Relaxed point defects in InGa5S2Se4 (Cm)

Each is one defect in a periodic cell, named by the atoms that it adds and removes. Nearby atoms may have rearranged, and its site needn't be the most stable one. Unless it was free, the lattice is the bulk crystal's, which may come from another functional.

S in place of one In atom (Ga20In3S9Se16, charge +1), loosely relaxed in r2SCAN+rVV10:
48
Lattice="-8.2685 5.6106 -0.0348 -2.1165 3.7404 9.4956 8.2685 9.351 0.0348" pbc="T T T"
S -5.193 7.584 0.535
S 2.781 5.707 0.694
In 1.274 3.649 0.8
S 2.667 9.49 0.755
S 2.177 13.445 0.84
In 1.025 7.499 0.877
In 0.823 11.193 0.963
S -7.556 5.522 1.118
Ga -4.695 7.462 2.726
Ga -4.738 11.209 2.849
Ga 3.444 9.369 2.945
Se -3.122 9.35 3.043
Se -3.194 13.127 3.014
Ga 3.38 13.252 3.04
Se -3.124 5.559 3.078
Se 4.941 11.329 3.076
Se 0.149 3.672 3.314
Se 0.07 7.431 3.396
Se -0.128 14.92 3.416
Se -0.017 11.187 3.486
Ga -6.726 7.456 4.098
Ga 1.49 5.565 4.174
Ga 1.41 9.305 4.241
Ga 1.301 13.068 4.277
Ga -3.362 9.335 5.442
Ga -3.444 13.063 5.427
Ga -3.301 5.585 5.524
Ga 4.844 11.244 5.53
Se -1.993 7.475 6.332
Se -2.077 14.957 6.275
Se -2.07 11.237 6.352
Se -1.952 3.676 6.503
Se -6.94 7.432 6.587
Se -7.014 11.177 6.584
Ga -5.385 9.336 6.736
Se 1.213 9.349 6.684
Ga -5.473 13.066 6.725
Se 1.222 13.123 6.716
Ga -5.358 5.573 6.778
Ga 2.783 11.214 6.786
Ga -3.042 11.213 8.64
Ga -3.071 14.906 8.588
Ga -2.878 7.484 8.666
Ga 5.127 12.993 8.67
S -4.417 9.283 8.885
S -4.504 13.077 8.857
S -4.356 5.574 8.975
S 3.754 11.176 8.961

S in place of one In atom (Ga20In3S9Se16, charge +3), relaxed in r2SCAN+rVV10:
48
Lattice="-8.2685 5.6106 -0.0348 -2.1165 3.7404 9.4956 8.2685 9.351 0.0348" pbc="T T T"
S 2.71 5.498 0.742
S 2.746 9.419 0.724
S -5.729 7.237 0.785
S 2.56 13.357 0.836
In 1.073 7.467 0.861
In 0.94 11.161 0.931
In 0.871 3.795 1.004
S -6.961 5.616 1.019
Ga 3.499 9.334 2.925
Ga -4.768 11.177 2.893
Ga -4.76 7.444 3.038
Se -3.178 9.283 3.011
Se 5.065 11.261 3.04
Se -3.178 13.061 2.983
Se -3.167 5.593 3.102
Ga 3.494 13.125 3.083
Se 0.08 7.461 3.38
Se 0.023 11.198 3.417
Se 0.026 3.748 3.526
Se 0.053 14.961 3.496
Ga 1.448 9.32 4.212
Ga 1.469 5.641 4.253
Ga -6.892 7.51 4.279
Ga 1.347 13.05 4.279
Ga -3.398 13.065 5.396
Ga -3.348 5.656 5.541
Ga -3.368 9.347 5.457
Ga 4.866 11.198 5.469
Se -2.002 14.959 6.205
Se -2.04 11.23 6.308
Se -2.005 3.735 6.438
Se -1.999 7.498 6.387
Ga -5.452 5.64 6.742
Se -7.006 7.513 6.711
Se 1.226 9.358 6.666
Se -6.982 11.261 6.679
Ga -5.406 13.13 6.734
Se 1.25 13.096 6.706
Ga -5.399 9.396 6.761
Ga 2.805 11.179 6.75
Ga 4.841 13.081 8.349
Ga -2.951 14.929 8.544
Ga -3.024 7.53 8.625
Ga -2.98 11.244 8.609
S -4.444 9.379 8.899
S 3.82 11.171 8.949
S -4.417 13.119 8.862
S -4.472 5.62 8.953

S in place of one In atom (Ga20In3S9Se16, charge -1), loosely relaxed in r2SCAN+rVV10:
48
Lattice="-8.2685 5.6106 -0.0348 -2.1165 3.7404 9.4956 8.2685 9.351 0.0348" pbc="T T T"
S -5.176 7.582 0.567
S 2.95 13.037 0.601
S 2.683 5.583 0.74
In 1.144 3.463 0.846
S 2.732 9.311 0.755
In 1.192 11.365 0.822
In 1.021 7.454 0.932
S -7.908 5.926 1.122
Ga -4.735 7.389 2.752
Ga 3.493 13.144 2.76
Ga 3.52 9.344 2.945
Ga -4.767 11.162 2.869
Se -3.177 13.047 3.049
Se -3.1 5.559 3.14
Se -3.166 9.308 3.11
Se 5.072 11.248 3.192
Se 0.094 11.208 3.323
Se 0.11 3.722 3.366
Se -0.2 14.971 3.357
Se 0.075 7.477 3.454
Ga -6.798 7.446 4.078
Ga 1.441 13.122 4.07
Ga 1.478 5.599 4.211
Ga 1.464 9.365 4.209
Ga -3.411 9.33 5.502
Ga -3.417 13.082 5.464
Ga -3.377 5.57 5.561
Ga 4.882 11.261 5.611
Se -2.057 14.955 6.339
Se -2.072 7.476 6.411
Se -2.077 11.222 6.377
Se -7.037 7.484 6.547
Se -7.017 11.235 6.629
Se 1.205 13.122 6.572
Se -2.057 3.739 6.667
Se 1.236 9.379 6.666
Ga -5.464 5.62 6.751
Ga -5.442 9.351 6.785
Ga 2.803 11.255 6.816
Ga -5.439 13.112 6.767
Ga -3.024 7.445 8.732
Ga -3.031 11.222 8.684
Ga -2.966 14.967 8.695
S -4.613 5.655 8.944
S -4.461 9.337 8.931
S -4.442 13.124 8.897
Ga 4.996 13.112 8.931
S 3.721 11.166 9.011

S in place of one In atom (Ga20In3S9Se16, charge -3), loosely relaxed in r2SCAN+rVV10:
48
Lattice="-8.2685 5.6106 -0.0348 -2.1165 3.7404 9.4956 8.2685 9.351 0.0348" pbc="T T T"
S 0.527 14.483 0.444
S -5.296 7.552 0.685
S 2.612 9.433 0.724
S 3.288 12.787 0.672
S 2.67 5.618 0.768
In 0.971 11.954 0.793
In 1.143 3.53 0.902
In 1.041 7.554 0.91
Ga -4.776 7.453 2.847
Ga 3.483 9.414 2.83
Ga 3.527 13.1 2.845
Ga -4.766 11.229 2.9
Se -3.11 5.622 3.075
Se -3.161 9.375 3.13
Se -3.193 13.11 3.057
Se 5.142 11.186 3.156
Se 0.127 3.734 3.409
Se 0.075 7.504 3.426
Se 0.093 11.337 3.359
Se -0.053 15.04 3.742
Ga 1.448 9.443 4.133
Ga 1.449 13.255 4.141
Ga 1.46 5.62 4.22
Ga -6.803 7.416 4.204
Ga -3.444 5.583 5.451
Ga -3.411 9.352 5.522
Ga 4.831 11.153 5.515
Ga -3.431 13.107 5.48
Se -2.159 3.701 6.351
Se -2.08 7.457 6.378
Se -2.078 11.242 6.385
Se -2.115 14.929 6.451
Se 1.169 9.342 6.599
Se -7.028 11.211 6.644
Se 1.268 13.1 6.637
Se -6.993 7.525 6.695
Ga 2.765 11.189 6.737
Ga -5.449 5.627 6.777
Ga -5.42 9.343 6.838
Ga -5.476 13.104 6.757
Ga 5.051 12.921 8.645
Ga -2.97 7.398 8.71
Ga -3.027 11.222 8.695
Ga -3.086 14.946 8.734
S -4.451 5.554 8.887
S 3.574 11.12 8.892
S -4.519 13.055 8.909
S -4.405 9.314 8.953

S in place of one In atom (Ga20In3S9Se16, charge -5), relaxed in r2SCAN+rVV10:
48
Lattice="-8.2685 5.6106 -0.0348 -2.1165 3.7404 9.4956 8.2685 9.351 0.0348" pbc="T T T"
S -7.665 5.986 0.352
S -4.906 7.734 0.648
S 2.596 9.259 0.741
S 3.028 12.95 0.68
In 1.037 2.952 0.756
S 2.484 5.563 0.776
In 0.725 7.405 0.785
In 1.161 11.406 0.845
Ga -4.713 7.435 2.834
Ga -4.857 11.156 2.827
Ga 3.518 13.064 2.838
Ga 3.443 9.281 2.881
Se -3.089 5.554 3.086
Se 5.082 11.116 3.115
Se -3.237 13.032 3.091
Se -3.179 9.363 3.224
Se 0.123 3.629 3.339
Se 0.147 11.22 3.337
Se 0.017 7.437 3.506
Se -0.024 14.928 3.737
Ga -6.788 7.373 4.132
Ga 1.427 5.554 4.237
Ga 1.434 9.314 4.207
Ga 1.467 13.156 4.159
Ga -3.432 5.614 5.454
Ga 4.829 11.188 5.507
Ga -3.275 9.518 5.638
Ga -3.291 12.999 5.582
Se -1.696 11.281 6.203
Se -2.112 3.726 6.3
Se -2.12 7.477 6.441
Se -2.087 15.001 6.453
Se -6.878 7.638 6.577
Se 1.306 9.328 6.647
Se 1.269 13.102 6.645
Ga -5.488 5.679 6.698
Se -7.027 11.267 6.683
Ga 2.813 11.233 6.813
Ga -5.291 13.031 6.991
Ga -5.237 9.578 7.059
Ga -3.507 11.294 8.489
Ga 5.109 13.208 8.594
S -4.634 5.572 8.831
Ga -3.093 7.371 8.769
Ga -3.019 15.139 8.754
S 3.761 11.36 8.936
S -4.615 8.981 9.213
S -4.633 13.602 9.151

S in place of one In atom (Ga20In3S9Se16, charge +2, atomic moments summing to 0.7 μB), relaxed in r2SCAN+rVV10:
48
Lattice="-8.2685 5.6106 -0.0348 -2.1165 3.7404 9.4956 8.2685 9.351 0.0348" pbc="T T T"
S 2.714 5.518 0.746
S -5.624 7.256 0.704
S 2.733 9.428 0.745
S 2.657 13.312 0.753
S -6.874 5.603 0.881
In 1.067 7.476 0.879
In 0.951 11.21 0.943
In 0.929 3.741 0.978
Ga 3.5 9.339 2.941
Ga -4.766 11.178 2.901
Ga -4.809 7.411 3
Se -3.207 9.265 3.011
Se -3.178 13.063 3.004
Se -3.162 5.586 3.093
Se 5.049 11.266 3.068
Ga 3.449 13.14 3.051
Se 0.087 7.472 3.397
Se 0.032 11.211 3.432
Se 0.047 3.74 3.49
Se -0.087 14.968 3.576
Ga 1.47 5.629 4.248
Ga -6.922 7.444 4.249
Ga 1.45 9.346 4.227
Ga 1.321 13.123 4.264
Ga -3.386 9.347 5.45
Ga -3.406 13.074 5.422
Ga -3.356 5.647 5.516
Ga 4.864 11.199 5.491
Se -2.046 11.228 6.313
Se -2.039 14.963 6.305
Se -1.991 3.733 6.42
Se -2.007 7.497 6.368
Ga -5.445 5.634 6.746
Se -6.997 7.508 6.705
Se 1.236 9.366 6.681
Se -7.004 11.248 6.662
Ga -5.421 13.115 6.742
Se 1.247 13.11 6.717
Ga -5.407 9.387 6.757
Ga 2.803 11.214 6.765
Ga 4.913 13.086 8.378
Ga -3.002 7.526 8.621
Ga -2.984 11.235 8.617
Ga -2.997 14.928 8.598
S -4.439 9.365 8.9
S -4.447 13.093 8.882
S -4.445 5.618 8.952
S 3.815 11.209 8.97

S in place of one In atom (Ga20In3S9Se16, charge -2, atomic moments summing to 0.6 μB), relaxed in r2SCAN+rVV10:
48
Lattice="-8.2685 5.6106 -0.0348 -2.1165 3.7404 9.4956 8.2685 9.351 0.0348" pbc="T T T"
S -5.303 7.536 0.645
S 3.161 12.927 0.616
S 2.687 5.633 0.741
S 2.622 9.442 0.73
In 1.013 11.744 0.839
S 0.36 14.523 0.828
In 1.162 3.553 0.886
In 1.034 7.541 0.911
Ga -4.743 7.433 2.801
Ga 3.516 13.134 2.805
Ga 3.487 9.399 2.857
Ga -4.752 11.214 2.871
Se -3.185 13.104 3.032
Se -3.09 5.596 3.103
Se -3.151 9.355 3.099
Se 5.109 11.225 3.146
Se 0.121 3.726 3.397
Se 0.071 7.486 3.426
Se 0.081 11.289 3.365
Se -0.086 15.007 3.625
Ga -6.787 7.426 4.136
Ga 1.45 13.195 4.133
Ga 1.475 5.61 4.203
Ga 1.448 9.402 4.156
Ga -3.386 5.57 5.5
Ga -3.404 9.34 5.493
Ga 4.848 11.205 5.533
Ga -3.436 13.104 5.453
Se -2.065 7.466 6.388
Se -2.09 11.241 6.365
Se -2.108 14.945 6.402
Se -2.086 3.692 6.484
Se -6.991 7.489 6.624
Se 1.189 9.349 6.612
Se -7.025 11.211 6.625
Se 1.25 13.118 6.618
Ga 2.769 11.21 6.741
Ga -5.426 5.614 6.776
Ga -5.424 9.343 6.799
Ga -5.468 13.101 6.754
Ga -2.973 7.43 8.718
Ga -3.03 11.226 8.677
Ga -3.074 14.975 8.703
Ga 5.049 12.981 8.752
S -4.482 5.587 8.923
S -4.426 9.323 8.928
S 3.6 11.144 8.901
S -4.495 13.084 8.897

S in place of one Ga atom (Ga19In4S9Se16, charge +1), loosely relaxed in r2SCAN+rVV10:
48
Lattice="-8.2685 5.6106 -0.0348 -2.1165 3.7404 9.4956 8.2685 9.351 0.0348" pbc="T T T"
S 2.654 13.027 0.649
S -5.615 7.497 0.663
S 2.681 9.329 0.745
S 2.705 5.606 0.781
In -7.242 5.58 0.872
In 0.986 7.462 0.94
In 0.952 11.168 0.907
In 0.995 3.765 0.989
Se -3.296 5.543 2.821
Ga -4.783 7.486 2.837
Ga 3.444 12.996 2.826
Ga 3.467 9.307 2.932
Ga -4.76 11.2 2.929
Se 5.093 11.174 3.05
Se -3.15 9.314 3.079
Se -3.174 13.073 3.077
Se 0.019 11.201 3.441
Se 0.054 14.955 3.404
Se 0.034 3.732 3.49
Se 0.03 7.447 3.459
Ga -6.806 7.478 4.12
Ga 1.438 13.072 4.137
Ga 1.452 5.61 4.246
Ga 1.415 9.336 4.234
S -3.042 5.595 5.378
Ga -3.377 9.419 5.502
Ga 4.812 11.135 5.457
Ga -3.423 13.107 5.499
Se -2.107 3.654 6.439
Se -2.047 11.283 6.417
Se -2.061 14.983 6.401
Se -6.821 7.437 6.567
Se -2.029 7.641 6.581
Se 1.441 13.2 6.586
Ga -5.197 5.639 6.713
Se 1.187 9.383 6.683
Se -7.068 11.235 6.651
Ga -5.417 9.438 6.769
Ga 2.819 11.184 6.789
Ga -5.484 13.114 6.767
Ga -3.074 11.264 8.698
Ga -3.102 14.948 8.677
S -4.397 5.624 8.837
Ga -3.068 7.619 8.789
Ga 5.186 13.007 8.778
S -4.562 9.415 8.95
S 3.705 11.194 8.949
S -4.546 13.099 8.918

S in place of one Ga atom (Ga19In4S9Se16, charge +3), loosely relaxed in r2SCAN+rVV10:
48
Lattice="-8.2685 5.6106 -0.0348 -2.1165 3.7404 9.4956 8.2685 9.351 0.0348" pbc="T T T"
S 2.779 5.625 0.722
S -5.45 7.463 0.701
S 2.742 9.351 0.717
S 2.792 13.074 0.744
In -7.147 5.605 0.837
In 1.135 3.747 0.894
In 1.052 7.469 0.911
In 1.028 11.2 0.922
Ga -4.755 7.557 2.91
Ga 3.524 9.276 2.895
Ga -4.718 11.218 2.881
Ga 3.496 12.975 2.941
Se -3.102 9.33 3.035
Se 5.138 11.178 3.02
Se -3.101 13.059 3.03
Se -3.106 5.588 3.202
Se 0.049 14.957 3.343
Se 0.118 3.739 3.384
Se 0.097 7.462 3.423
Se 0.082 11.21 3.429
Ga -6.838 7.445 4.128
Ga 1.504 5.622 4.216
Ga 1.483 9.338 4.207
Ga 1.419 13.118 4.162
Ga -3.447 9.419 5.425
Ga 4.745 11.096 5.391
Ga -3.375 13.075 5.448
S -3.393 5.599 5.467
Se -2.188 3.871 6.24
Se -2.123 7.382 6.295
Se -2.037 11.179 6.381
Se -2.062 15.03 6.352
Se -7.081 7.592 6.603
Se -7.005 11.264 6.635
Se 1.163 13.068 6.638
Se 1.238 9.346 6.661
Ga -5.422 9.433 6.803
Ga 2.797 11.213 6.807
Ga -5.398 13.123 6.772
Ga 2.327 14.994 7.313
Ga -3.009 7.563 8.716
Ga -3.008 11.249 8.686
Ga -3.014 14.96 8.658
Ga 5.231 13.036 8.751
S -4.415 5.626 8.897
S -4.479 9.361 8.947
S 3.786 11.233 8.92
S -4.455 13.104 8.909

S in place of one Ga atom (Ga19In4S9Se16, charge -1), loosely relaxed in r2SCAN+rVV10:
48
Lattice="-8.2685 5.6106 -0.0348 -2.1165 3.7404 9.4956 8.2685 9.351 0.0348" pbc="T T T"
S 2.869 5.677 0.723
S -5.505 7.449 0.722
S 2.761 9.347 0.721
In 1.06 7.469 0.835
In 1.063 11.213 0.841
S 2.829 13.045 0.796
In 1.204 3.814 0.877
In -7.143 5.53 0.856
Ga 3.511 9.331 2.924
Ga -4.73 11.215 2.907
Ga -4.919 7.524 2.981
Se -3.137 13.077 3.038
Se -3.203 9.286 3.051
Se 5.078 11.222 3.095
Ga 3.369 13.009 3.06
Se 0.004 3.845 3.248
Se -3.419 5.617 3.337
Se 0.02 11.147 3.313
Se 0.035 14.94 3.325
Se 0.103 7.462 3.358
Ga 1.463 5.598 4.195
Ga -7.014 7.55 4.169
Ga 1.444 9.349 4.194
Ga 1.304 13.038 4.315
Ga -3.409 13.084 5.448
Ga -3.486 9.277 5.48
Ga 4.738 11.196 5.504
Ga -3.494 5.721 5.763
Se -2.185 3.769 6.31
Se -1.943 7.518 6.317
Se -2.137 11.162 6.305
Se -2.09 14.979 6.315
Se -7.46 7.666 6.476
Se 1.244 9.309 6.643
Se -6.967 11.201 6.601
Se 0.993 12.951 6.648
Ga -5.548 9.11 6.748
Ga -5.438 13.074 6.718
Ga 2.69 11.301 6.779
S -5.165 6.123 7.316
Ga -2.761 7.632 8.627
Ga -3.044 11.189 8.608
Ga -3.018 14.941 8.61
Ga 5.398 12.908 8.661
S -4.424 9.28 8.878
S 3.807 11.194 8.899
S -4.454 13.068 8.866
S -3.975 5.622 8.987

S in place of one Ga atom (Ga19In4S9Se16, charge -3), loosely relaxed in r2SCAN+rVV10:
48
Lattice="-8.2685 5.6106 -0.0348 -2.1165 3.7404 9.4956 8.2685 9.351 0.0348" pbc="T T T"
S 2.789 5.641 0.746
S -5.591 7.483 0.694
S 2.749 9.352 0.773
S 2.751 13.052 0.786
In 1.016 3.803 0.909
In -7.247 5.549 0.896
In 1.048 7.481 0.863
In 1.018 11.205 0.934
Se -3.151 5.596 2.885
Ga -4.839 7.464 2.889
Ga -4.741 11.225 2.919
Ga 3.511 9.33 2.977
Se -3.117 13.08 3.043
Ga 3.472 13.055 2.979
Se -3.194 9.313 3.055
Se 5.098 11.194 3.156
Se 0.139 3.749 3.384
Se 0.102 7.472 3.386
Se 0.127 11.216 3.388
Se 0.162 14.96 3.478
Ga 1.458 5.583 4.201
Ga 1.435 9.383 4.211
Ga -6.624 7.289 4.531
Ga 1.718 13.396 4.624
Ga -3.209 5.627 5.303
Ga -3.575 9.241 5.476
Ga -3.398 13.093 5.453
Ga 4.705 11.276 5.559
S -5.29 5.684 5.915
Se -2.028 7.498 6.336
Se -2.185 11.123 6.295
Se -2.119 15.007 6.338
Se -2.124 3.758 6.35
Se -6.966 11.282 6.612
Se -7.483 7.833 6.733
Se 1.265 9.306 6.666
Ga -5.412 13.108 6.725
Ga -5.599 9.212 6.806
Se 0.795 12.79 6.762
Ga 2.655 11.336 6.859
Ga -3.034 11.171 8.611
Ga -3.013 14.986 8.645
Ga -3.008 7.414 8.657
Ga 5.232 13.164 8.723
S -4.455 9.314 8.88
S 3.808 11.234 8.944
S -4.434 13.075 8.872
S -4.298 5.628 9.161

S in place of one Ga atom (Ga19In4S9Se16, charge +2, atomic moments summing to 0.7 μB), loosely relaxed in r2SCAN+rVV10:
48
Lattice="-8.2685 5.6106 -0.0348 -2.1165 3.7404 9.4956 8.2685 9.351 0.0348" pbc="T T T"
S -5.569 7.496 0.601
S 2.754 5.624 0.735
S 2.734 9.335 0.735
S 2.707 13.041 0.653
In -7.201 5.584 0.842
In 1.032 7.474 0.927
In 1.009 11.179 0.918
In 1.072 3.773 0.953
Se -3.037 5.575 2.48
Ga -4.617 7.407 2.733
Ga 3.643 13.112 2.789
Ga 3.548 9.308 2.91
Ga -4.696 11.236 2.875
Se -3.097 9.334 3.045
Se 5.159 11.187 3.085
Se -3.08 13.081 3.054
Se 0.079 7.469 3.444
Se 0.141 14.948 3.392
Se 0.195 3.69 3.473
Se 0.19 11.257 3.465
Ga -6.657 7.41 4.096
Ga 1.521 5.64 4.21
Ga 1.503 9.326 4.228
Ga 1.606 13.141 4.158
Ga -3.465 9.425 5.426
Ga 4.703 11.134 5.445
Ga -3.377 13.104 5.471
S -3.592 5.636 5.692
Se -2.336 3.912 6.392
Se -2.276 7.332 6.435
Se -2.046 11.19 6.385
Se -2.072 15.05 6.387
Se -6.976 7.509 6.567
Se -7.045 11.259 6.614
Se 1.274 13.134 6.632
Se 1.193 9.321 6.674
Ga -5.474 9.423 6.761
Ga 2.749 11.184 6.849
Ga -5.428 13.104 6.769
Ga -5.59 5.639 7.116
Ga -3.025 11.255 8.683
Ga -3.057 14.962 8.681
Ga -3.098 7.53 8.839
Ga 5.137 13.048 8.843
S -4.527 9.39 8.89
S -4.488 13.091 8.913
S 3.713 11.191 8.97
S -4.507 5.623 9.094

S in place of one Ga atom (Ga19In4S9Se16, charge -2, atomic moments summing to 0.7 μB), relaxed in r2SCAN+rVV10:
48
Lattice="-8.2685 5.6106 -0.0348 -2.1165 3.7404 9.4956 8.2685 9.351 0.0348" pbc="T T T"
S 2.786 5.636 0.745
S -5.56 7.474 0.696
S 2.746 9.353 0.771
S 2.759 13.062 0.788
In 1.04 3.782 0.892
In -7.236 5.561 0.873
In 1.048 7.479 0.877
In 1.028 11.213 0.923
Ga -4.792 7.463 2.883
Ga -4.729 11.221 2.909
Se -3.153 5.591 2.955
Ga 3.515 9.333 2.97
Ga 3.484 13.058 2.984
Se -3.166 9.318 3.054
Se -3.118 13.081 3.051
Se 5.103 11.199 3.157
Se 0.142 3.75 3.385
Se 0.093 7.475 3.397
Se 0.132 11.224 3.395
Se 0.111 14.963 3.444
Ga 1.472 5.602 4.203
Ga 1.445 9.373 4.221
Ga -6.712 7.369 4.369
Ga 1.587 13.285 4.494
Ga -3.292 5.643 5.381
Ga -3.516 9.285 5.471
Ga -3.387 13.093 5.464
Ga 4.747 11.248 5.561
S -5.424 5.635 5.954
Se -2.135 11.151 6.317
Se -2.129 3.767 6.37
Se -2.065 7.491 6.363
Se -2.095 14.999 6.357
Se -6.992 11.279 6.618
Se -7.347 7.766 6.687
Se 1.254 9.302 6.674
Se 0.861 12.797 6.747
Ga -5.411 13.105 6.739
Ga -5.539 9.289 6.791
Ga 2.699 11.296 6.855
Ga -3.029 11.186 8.626
Ga -3.039 7.426 8.691
Ga 5.207 13.158 8.743
Ga -3.025 14.979 8.658
S -4.471 9.339 8.893
S -4.446 13.075 8.887
S 3.794 11.224 8.956
S -4.326 5.627 9.151

S in place of one Se atom (Ga20In4S9Se15, charge -2), relaxed in r2SCAN+rVV10:
48
Lattice="-8.2685 5.6106 -0.0348 -2.1165 3.7404 9.4956 8.2685 9.351 0.0348" pbc="T T T"
S -4.973 7.569 0.535
S 2.607 5.515 0.78
S 2.629 9.378 0.758
S 2.545 13.266 0.812
In 1.028 3.336 0.922
In 0.979 7.421 0.909
In 0.951 11.327 0.908
In -7.336 6.061 0.961
Ga -4.675 7.464 2.754
Ga 3.456 9.342 2.925
Ga -4.791 11.184 2.887
Ga 3.458 13.131 2.93
Se -3.202 13.084 3.045
Se -3.117 5.559 3.053
Se -3.118 9.375 3.086
Se 5.038 11.211 3.072
Se 0.051 7.448 3.434
Se 0.111 3.738 3.483
Se 0.065 11.232 3.461
Se 0.027 14.948 3.582
Ga -6.741 7.456 4.123
Ga 1.417 9.331 4.22
Ga 1.462 5.597 4.252
Ga 1.446 13.123 4.277
Ga -3.407 5.591 5.462
Ga -3.396 9.339 5.485
Ga 4.806 11.23 5.503
Ga -3.429 13.094 5.475
Se -2.063 7.464 6.337
Se -2.118 3.718 6.363
Se -2.091 11.239 6.403
Se -2.106 14.973 6.368
Se -6.986 7.522 6.6
S -6.909 11.237 6.557
Se 1.172 9.298 6.654
Ga -5.446 9.409 6.742
Ga -5.472 13.062 6.749
Se 1.252 13.106 6.723
Ga -5.412 5.633 6.793
Ga 2.766 11.177 6.799
Ga -3.003 7.518 8.691
Ga -3.098 11.216 8.692
Ga -3.102 14.958 8.654
Ga 5.218 12.962 8.775
S -4.449 5.607 8.895
S -4.537 9.382 8.872
S 3.635 11.101 8.93
S -4.52 13.088 8.892
